Relaxed surfaces of Hf5BeN3 (P3m1)

Miller indices refer to the conventional cell with roughly a = 3.3 Å, c = 13.4 Å. A slab's termination, or an adsorbate's site, needn't be the most stable one. Unless it was free, the lattice is the bulk crystal's, which may come from another functional.

A (10-15) slab (6 Be, 30 Hf and 18 N atoms), relaxed in r2SCAN with the first 20 atoms held:
54
Lattice="3.2119 0 0 1.6059 19.6873 0 0 0 26.5155" pbc="T T F"
Hf 3.212 10.246 11.141
Be 3.212 0.044 11.437
Hf 1.606 1.929 12.009
N 3.212 3.557 12.324
Hf 1.606 12.7 12.279
N 3.212 14.273 12.54
Hf 1.606 5.128 12.583
N 3.212 6.665 12.806
Hf 1.606 15.859 12.812
Hf 1.606 8.281 13.109
Be 3.212 17.766 13.406
Hf 1.606 19.651 13.978
Hf 3.212 10.735 14.248
N 1.606 1.592 14.293
N 1.606 12.308 14.508
Hf 3.212 3.163 14.551
N 1.606 4.7 14.775
Hf 3.212 13.894 14.781
Hf 3.212 6.316 15.078
Be 1.606 15.801 15.375
Be 3.212 3.767 7.593
Hf 1.606 5.872 8.217
N 3.212 7.435 8.338
Hf 1.606 16.855 8.529
Be 1.606 2.461 8.611
Hf 1.606 9.001 8.741
N 3.212 18.405 8.655
N 3.212 10.591 8.83
Hf 3.212 0.277 9.003
Hf 1.606 12.088 9.176
Hf 3.212 3.871 10.13
Hf 3.212 14.689 10.332
N 1.606 5.518 10.378
Hf 3.212 7.061 10.63
N 1.606 16.298 10.571
N 1.606 8.64 10.832
Hf 3.212 17.892 10.917
Hf 3.212 17.656 15.903
Hf 1.606 8.74 16.157
N 1.606 19.283 16.259
N 3.212 10.295 16.43
Hf 1.606 1.206 16.462
N 3.212 2.724 16.739
Hf 1.606 11.878 16.711
Hf 1.606 4.343 17.051
Hf 1.606 15.768 17.84
Be 3.212 13.559 17.983
Hf 3.212 6.879 18.156
N 3.212 17.328 18.209
Hf 1.606 18.894 18.324
N 1.606 8.377 18.462
Hf 3.212 9.963 18.523
N 1.606 0.761 18.708
Hf 3.212 2.363 18.852

A (10-15) slab (6 Be, 30 Hf and 18 N atoms), relaxed in r2SCAN with the first 20 atoms held:
54
Lattice="3.2119 0 0 1.6059 19.6873 0 0 0 26.2408" pbc="T T F"
Be 3.212 17.766 10.866
Hf 1.606 19.651 11.437
Hf 3.212 10.735 11.708
N 1.606 1.592 11.753
Hf 3.212 3.163 12.011
N 1.606 12.308 11.968
N 1.606 4.7 12.234
Hf 3.212 13.894 12.241
Hf 3.212 6.316 12.538
Be 1.606 15.801 12.835
Hf 3.212 17.686 13.406
Hf 1.606 8.77 13.677
N 1.606 19.315 13.722
N 3.212 10.343 13.937
Hf 1.606 1.199 13.98
N 3.212 2.735 14.203
Hf 1.606 11.929 14.209
Hf 1.606 4.351 14.506
Be 3.212 13.836 14.803
Hf 1.606 15.721 15.375
Hf 3.212 3.905 7.734
N 1.606 5.485 7.805
Hf 3.212 14.797 7.957
Be 3.212 0.429 8.081
N 1.606 16.356 8.067
Hf 3.212 7.054 8.198
N 1.606 8.644 8.271
Hf 3.212 17.888 8.431
Hf 3.212 10.135 8.61
Hf 1.606 1.928 9.478
N 3.212 3.59 9.827
Hf 1.606 12.711 9.767
N 3.212 14.311 10.018
Hf 1.606 5.124 10.09
N 3.212 6.695 10.286
Hf 1.606 15.902 10.345
Hf 1.606 8.304 10.6
Hf 3.212 6.813 15.619
N 3.212 17.312 15.707
N 1.606 8.394 15.895
Hf 1.606 18.914 15.901
Hf 3.212 9.976 16.103
N 1.606 0.755 16.177
Hf 3.212 2.384 16.491
Hf 3.212 13.712 17.278
Hf 1.606 4.965 17.587
Be 1.606 11.496 17.573
N 1.606 15.308 17.642
Hf 3.212 16.885 17.775
N 3.212 6.461 17.934
Hf 1.606 8.051 18.039
N 1.606 18.453 18.152
Hf 1.606 0.367 18.285
Be 3.212 10.209 18.635

A (10-19) slab (8 Be, 40 Hf and 24 N atoms), relaxed in r2SCAN with the first 32 atoms held:
72
Lattice="3.2119 0 0 1.6059 28.6507 0 0 0 28.3413" pbc="T T F"
Hf 1.606 14.668 11.788
Hf 3.212 19.989 11.816
N 3.212 1.004 12.024
N 1.606 6.29 11.988
N 3.212 16.109 12.471
Hf 1.606 25.745 12.626
Hf 1.606 2.444 12.704
Hf 3.212 7.761 12.724
Be 1.606 21.66 12.911
Hf 3.212 12.237 13.141
Hf 1.606 17.558 13.169
N 3.212 3.86 13.341
N 3.212 27.224 13.377
N 1.606 13.678 13.824
Hf 3.212 23.315 13.979
Hf 3.212 0.013 14.057
Hf 1.606 5.33 14.077
Be 3.212 19.229 14.264
Hf 1.606 9.807 14.494
Hf 3.212 15.128 14.522
N 1.606 1.429 14.694
N 1.606 24.794 14.73
N 3.212 11.248 15.176
Hf 1.606 20.885 15.332
Hf 3.212 2.9 15.43
Hf 3.212 26.234 15.41
Be 1.606 16.799 15.617
Hf 3.212 7.376 15.847
Hf 1.606 12.697 15.874
N 1.606 27.649 16.047
N 3.212 22.364 16.083
N 1.606 8.817 16.529
Be 3.212 2.449 7.603
Hf 3.212 22.465 8.112
Be 1.606 0.625 8.465
Hf 1.606 4.363 8.731
N 1.606 23.919 8.651
Be 1.606 27.781 9.13
Hf 1.606 19.807 9.151
N 3.212 5.813 9.256
Hf 3.212 25.236 9.441
N 3.212 21.169 9.85
Hf 3.212 1.873 10.025
Hf 1.606 7.219 10.073
Hf 3.212 17.197 10.469
N 3.212 8.728 10.589
Hf 1.606 22.578 10.641
N 1.606 3.417 10.699
N 1.606 18.573 11.108
Hf 3.212 28.133 11.203
Hf 1.606 10.06 11.313
Hf 3.212 4.842 11.365
Be 3.212 24.209 11.652
Hf 3.212 18.413 16.607
Hf 1.606 0.493 16.786
Hf 1.606 23.806 16.781
Hf 1.606 4.992 17.194
Hf 3.212 10.306 17.187
N 1.606 19.859 17.387
N 3.212 25.224 17.4
Be 3.212 13.761 17.68
N 3.212 6.328 17.921
Hf 1.606 16.017 17.941
Hf 3.212 21.359 18.063
Hf 1.606 26.664 18.119
Hf 1.606 7.814 18.41
N 3.212 17.401 18.705
N 1.606 22.761 18.725
Hf 1.606 18.882 19.261
Hf 3.212 24.182 19.479
N 3.212 20.237 20.087
Hf 1.606 21.7 20.621

A (10-19) slab (12 Be, 60 Hf and 36 N atoms), relaxed in r2SCAN with the first 32 atoms held:
108
Lattice="3.2119 0 0 1.6059 28.6507 0 0 0 33.7525" pbc="T T F"
Hf 1.606 9.807 14.494
Hf 3.212 15.128 14.522
N 1.606 1.429 14.694
N 1.606 24.794 14.73
N 3.212 11.248 15.176
Hf 1.606 20.885 15.332
Hf 3.212 2.9 15.43
Hf 3.212 26.234 15.41
Be 1.606 16.799 15.617
Hf 3.212 7.376 15.847
Hf 1.606 12.697 15.874
N 1.606 27.649 16.047
N 3.212 22.364 16.083
N 1.606 8.817 16.529
Hf 3.212 18.454 16.685
Hf 1.606 0.47 16.783
Hf 1.606 23.803 16.763
Be 3.212 14.368 16.97
Hf 1.606 4.946 17.199
Hf 3.212 10.267 17.227
N 1.606 19.933 17.435
N 3.212 25.219 17.4
N 3.212 6.387 17.882
Hf 1.606 16.024 18.037
Hf 3.212 21.373 18.115
Hf 1.606 26.69 18.136
Be 1.606 11.938 18.322
Hf 3.212 2.516 18.552
Hf 1.606 7.837 18.58
N 3.212 17.503 18.788
N 1.606 22.789 18.753
N 1.606 3.957 19.235
Be 3.212 2.449 7.62
Hf 3.212 22.493 8.151
Be 1.606 0.643 8.472
N 1.606 23.942 8.686
Hf 1.606 4.355 8.757
Be 1.606 27.794 9.133
Hf 1.606 19.858 9.16
N 3.212 5.809 9.29
Hf 3.212 25.267 9.451
N 3.212 21.223 9.891
Hf 3.212 1.872 10.05
Hf 1.606 7.211 10.102
Hf 3.212 17.24 10.437
N 3.212 8.714 10.622
N 1.606 3.415 10.712
Hf 1.606 22.624 10.708
N 1.606 18.611 11.086
Hf 3.212 28.137 11.214
Hf 1.606 10.061 11.347
Hf 3.212 4.826 11.403
Be 3.212 24.271 11.663
Hf 1.606 14.702 11.79
Hf 3.212 20.036 11.821
N 1.606 6.299 12.004
N 3.212 0.978 12.053
N 3.212 16.118 12.433
Hf 1.606 25.792 12.649
Hf 1.606 2.42 12.715
Hf 3.212 7.765 12.771
Be 1.606 21.622 12.997
Hf 1.606 17.55 13.129
Hf 3.212 12.23 13.168
N 3.212 3.838 13.392
N 3.212 27.235 13.383
N 1.606 13.681 13.786
Hf 0 0.002 14.038
Hf 3.212 23.312 13.974
Hf 1.606 5.329 14.068
Be 3.212 19.227 14.265
Hf 3.212 13.593 19.363
Hf 1.606 18.948 19.492
Hf 3.212 24.237 19.509
Be 3.212 9.553 19.6
Hf 1.606 0.101 19.935
Hf 3.212 5.397 19.942
N 1.606 15.081 20.128
N 3.212 20.351 20.127
N 3.212 1.53 20.559
Hf 1.606 11.164 20.705
Hf 3.212 16.527 20.843
Hf 1.606 21.816 20.822
Be 1.606 7.007 20.96
Hf 1.606 26.328 21.209
Hf 1.606 2.952 21.258
N 3.212 12.641 21.415
N 1.606 17.93 21.476
Hf 3.212 8.647 21.912
N 3.212 27.765 21.934
Hf 1.606 14.074 22.162
Hf 3.212 19.413 22.206
Hf 3.212 0.6 22.604
Hf 3.212 23.942 22.589
N 1.606 10.104 22.729
N 3.212 15.486 22.803
Be 3.212 3.973 23.079
Hf 1.606 6.248 23.276
N 1.606 25.29 23.297
Hf 3.212 11.609 23.409
Hf 1.606 16.925 23.54
Hf 3.212 26.766 23.804
N 3.212 7.64 24.026
N 1.606 13 24.092
Hf 1.606 9.115 24.581
Hf 3.212 14.422 24.852
N 3.212 10.469 25.415
Hf 1.606 11.925 25.973

A (0001) slab (1 Be, 5 Hf and 3 N atoms), relaxed in r2SCAN with the first 3 atoms held:
9
Lattice="3.2119 0 0 -1.6059 2.7815 0 0 0 26.3932" pbc="T T F"
Be 0 0 11.882
Hf 1.606 0.927 13.62
N 0 1.854 14.995
Hf 0 0 7.544
N 1.606 0.927 8.785
Hf 0 1.854 10.087
Hf 0 0 16.312
N 1.606 0.927 17.54
Hf 0 1.854 18.864

A (10-18) slab (7 Be, 35 Hf and 21 N atoms), relaxed in r2SCAN with the first 23 atoms held:
63
Lattice="3.2119 0 0 0 26.2551 0 0 0 25.1483" pbc="T T F"
Hf 0 7.045 10.719
N 0 13.838 11.084
N 1.606 23.669 11.06
Be 0 2.98 11.214
N 1.606 8.561 11.392
Hf 1.606 15.345 11.743
Hf 0 25.152 11.682
Hf 1.606 19.837 11.929
Hf 0 10.034 11.997
Hf 1.606 4.688 12.195
N 0 21.311 12.536
N 1.606 11.481 12.56
Be 1.606 0.622 12.69
N 0 6.204 12.868
Hf 0 12.987 13.22
Hf 1.606 22.795 13.158
Hf 0 17.479 13.405
Hf 1.606 7.676 13.473
Hf 0 2.33 13.671
N 0 9.123 14.037
N 1.606 18.954 14.012
Be 0 24.52 14.166
N 1.606 3.846 14.345
Hf 1.606 17.155 7.742
Hf 0 0.937 7.775
Hf 0 11.671 7.967
N 0 18.638 8.145
N 1.606 2.407 8.23
Be 0 7.468 8.195
N 1.606 13.178 8.451
Hf 1.606 19.996 8.809
Hf 0 3.825 8.934
Be 1.606 6.073 8.875
Hf 0 14.675 8.998
Hf 1.606 24.637 9.007
Hf 1.606 9.31 9.22
N 1.606 16.183 9.634
N 0 26.111 9.642
N 0 10.9 9.924
Hf 1.606 1.303 10.308
Hf 0 17.669 10.28
Hf 0 22.214 10.503
Hf 1.606 12.376 10.559
Hf 0 20.428 14.599
Hf 1.606 10.63 14.678
Hf 1.606 15.126 14.829
Hf 0 5.359 14.889
Hf 1.606 26.186 15.431
N 1.606 6.8 15.496
N 0 16.594 15.463
N 0 1.538 15.862
Hf 1.606 18.093 16.078
Hf 0 8.322 16.192
Hf 1.606 3.015 16.287
Hf 0 12.835 16.336
Hf 0 23.539 16.411
Be 1.606 21.037 16.592
N 1.606 24.656 16.872
N 0 4.439 17.002
N 1.606 14.217 16.976
Be 0 19.803 17.263
Hf 0 15.75 17.402
Hf 1.606 5.942 17.457

A (10-17) slab (7 Be, 35 Hf and 21 N atoms), relaxed in r2SCAN with the first 24 atoms held:
63
Lattice="3.2119 0 0 1.6059 23.9432 0 0 0 26.2308" pbc="T T F"
Hf 1.606 6.565 11.211
Hf 1.606 2.07 11.303
N 3.212 19.221 11.37
Be 1.606 13.639 11.536
N 3.212 8.074 11.726
Hf 1.606 20.728 11.883
Hf 1.606 9.593 12.256
Hf 3.212 15.404 12.41
N 3.212 22.207 12.356
Hf 3.212 4.303 12.829
Hf 1.606 23.751 12.921
N 1.606 16.959 12.989
Be 3.212 11.377 13.155
N 1.606 5.812 13.345
Hf 3.212 18.466 13.502
Hf 3.212 7.331 13.874
Hf 1.606 13.142 14.029
N 1.606 19.945 13.975
Hf 1.606 2.041 14.448
Hf 3.212 21.489 14.54
N 3.212 14.697 14.608
Be 1.606 9.115 14.774
N 3.212 3.55 14.964
Hf 1.606 16.204 15.121
N 3.212 5.466 7.762
Hf 1.606 22.148 7.768
Hf 1.606 6.61 8.057
N 3.212 23.662 8.115
Hf 1.606 11.323 8.201
Be 1.606 17.808 8.328
N 3.212 12.836 8.569
Hf 3.212 1.21 8.735
N 1.606 2.696 9.103
Hf 1.606 14.305 9.179
Be 3.212 16.506 9.159
Hf 3.212 19.809 9.163
Hf 3.212 4.262 9.452
Hf 3.212 8.974 9.674
N 1.606 21.458 9.756
N 1.606 10.445 10.155
Hf 3.212 22.947 10.305
N 3.212 0.539 10.732
Hf 3.212 11.934 10.726
Hf 1.606 17.671 10.871
Hf 1.606 5.073 15.432
Hf 3.212 10.856 15.576
N 3.212 17.686 15.609
Hf 1.606 23.736 16.005
N 1.606 12.383 16.197
Hf 1.606 19.237 16.167
N 1.606 1.316 16.567
Hf 3.212 13.954 16.767
Hf 3.212 2.873 17.09
Hf 1.606 8.422 17.105
Be 3.212 6.213 17.211
N 1.606 15.448 17.244
Hf 3.212 17.03 17.643
N 3.212 9.904 17.721
Hf 3.212 21.549 17.657
Be 1.606 4.881 17.992
Hf 1.606 11.383 18.076
N 1.606 22.967 18.209
Hf 1.606 0.574 18.537

A (10-16) slab (6 Be, 30 Hf and 18 N atoms), relaxed in r2SCAN with the first 23 atoms held:
54
Lattice="3.2119 0 0 0 21.7416 0 0 0 27.9053" pbc="T T F"
Hf 1.606 5.424 11.603
Hf 0 21.359 11.882
N 0 7.017 12.065
Hf 1.606 8.558 12.464
Be 1.606 1.463 12.646
N 0 10.068 12.826
Hf 1.606 16.126 12.848
N 0 17.669 13.25
Hf 1.606 11.651 13.274
Hf 0 3.289 13.386
Hf 1.606 19.224 13.665
N 1.606 4.882 13.848
Hf 0 6.423 14.247
Be 0 21.069 14.429
N 1.606 7.933 14.609
Hf 0 13.991 14.631
N 1.606 15.534 15.032
Hf 0 9.515 15.057
Hf 1.606 1.154 15.169
Hf 0 17.088 15.447
N 0 2.747 15.63
Hf 1.606 4.288 16.03
Be 1.606 18.934 16.212
Hf 0 1.007 7.716
N 1.606 2.5 7.964
Hf 0 3.989 8.522
Be 1.606 6.015 8.786
Hf 1.606 20.479 9.33
N 0 0.25 9.724
Hf 0 7.689 9.952
Hf 1.606 1.8 10.19
N 1.606 9.222 10.245
Hf 0 10.693 10.785
Be 0 3.616 10.948
N 1.606 12.254 11.028
Hf 0 18.266 11.091
Hf 0 13.706 11.493
N 1.606 19.801 11.475
N 0 5.813 16.377
Hf 1.606 11.905 16.396
Hf 1.606 7.42 16.841
N 0 13.317 16.85
Hf 0 20.745 16.893
Hf 1.606 14.908 17.127
N 1.606 0.576 17.393
Hf 0 2.182 17.774
N 1.606 3.688 18.139
Be 0 16.678 18.244
Hf 0 5.224 18.609
Hf 1.606 18.718 18.684
N 0 20.217 19.173
Hf 1.606 0.021 19.43
N 0 1.491 19.977
Hf 1.606 3.038 20.216

A (01-14) slab (5 Be, 25 Hf and 15 N atoms), relaxed in r2SCAN with the first 17 atoms held:
45
Lattice="3.2119 0 0 0 17.8313 0 0 0 25.7728" pbc="T T F"
Hf 0 11.303 11.175
Hf 1.606 3.583 11.407
Be 1.606 6.123 11.752
N 0 13.433 11.847
Hf 1.606 8.638 12.116
Hf 0 0.963 12.312
Hf 0 15.652 12.449
N 1.606 10.87 12.707
N 0 3.134 12.952
Hf 1.606 13.039 13.349
Hf 0 5.319 13.581
Be 0 7.859 13.926
N 1.606 15.169 14.021
Hf 0 10.374 14.29
Hf 1.606 2.699 14.486
Hf 1.606 17.387 14.622
N 0 12.606 14.881
N 0 10.195 7.741
Hf 1.606 5.378 7.864
Hf 0 15.461 8.114
Hf 0 12.14 8.181
N 1.606 7.287 8.529
Hf 1.606 9.42 8.795
N 0 17.459 8.754
Hf 0 1.705 9.273
Be 0 4.288 9.437
N 1.606 11.736 9.674
Hf 0 6.881 10.012
Hf 1.606 17.055 10.176
Hf 1.606 13.983 10.251
N 0 9.115 10.524
N 1.606 1.41 10.717
N 1.606 4.874 15.149
Hf 0 14.83 15.507
Hf 1.606 7.056 15.718
N 0 16.925 16.141
Be 1.606 9.596 16.527
Hf 1.606 12.384 16.457
Hf 0 4.485 16.589
Hf 0 1.225 16.794
N 1.606 14.447 16.945
N 0 6.476 17.114
Be 0 10.641 17.442
Hf 1.606 16.44 17.591
Hf 0 8.16 18.176
